Sc3AuZn3Si2 (P-62m)

This crystal was modelled from Sc3PtZn3Si2 (P-62m; itself a constructed crystal) by replacing Pt by Au.

Method
We optimised the atoms and lattice with plane-wave r2SCAN, keeping the symmetry. For comparison we relaxed it with PBEsol and the machine-learned potential PET-MAD-S 1.6.

Computing times, on virtual CPUs of a shared Intel Xeon server
Method | k-points | One run
r2SCAN | 6×6×8 | 93 s on 1 CPU
PBEsol | 6×6×8 | 66 s on 1 CPU
r2SCAN+SOC | 6×6×8 | 3.1 min on 1 CPU
HSE06 | 6×6×8 | 2.1 min on 6 CPUs
PET-MAD-S 1.6 | n/a | under 1 s on 1 CPU
One run is the wall time to compute the 9-atom cell from scratch, at fixed geometry with those k-points, plus any analysis of its bands, orbitals and charges, which differs between methods.

The resistivity is only the part that phonons cause in a perfect, ordered crystal, by the Boltzmann equation with harmonic phonons and no thermal expansion. In tests, half of 74 compounds measured 1.1 to 2 times r2SCAN's value, or 1.2 to 2.1 times PBEsol's, in part from their defects. A quarter measured more, carbides often several times as much, and a few about a third less than was computed. Spin-orbit coupling is left out, and can matter with Au: in tests with Ta, W, Re, Ir and Pt, leaving it out put the resistivity 4 to 36% low. The mean over directions is the inverse of the mean conductivity, and is near a polycrystal's value.

Structure
The crystal is hexagonal (P-62m). Its primitive cell in POSCAR format:
Sc3AuZn3Si2
1.0
6.5353 0 0
-3.2677 5.6598 0
0 0 4.1218
Si Sc Zn Au
2 3 3 1
Direct
0.3333 0.6667 0.5
0.6667 0.3333 0.5
0.4301 0 0
0.5699 0.5699 0
0 0.4301 0
0.7502 0 0.5
0.2498 0.2498 0.5
0 0.7502 0.5
0 0 0

Properties
Method | Formation energy (eV/atom) | Volume per atom (Å³) | Resistivity from phonons at 300 K (mean over directions), in μΩ cm | Bulk modulus (GPa)
r2SCAN | −0.728 | 16.94 | 23.8 | n/a
PBEsol | −0.716 | 16.56 | 22.8 | 113
PET-MAD-S 1.6 | −0.720 | 16.91 | n/a | 99

It has no band gap in r2SCAN, and the states at the Fermi level are mainly Sc d. It has none in HSE06 either.

Stability
At 0 K, r2SCAN finds no imaginary vibration in a supercell of 108 atoms.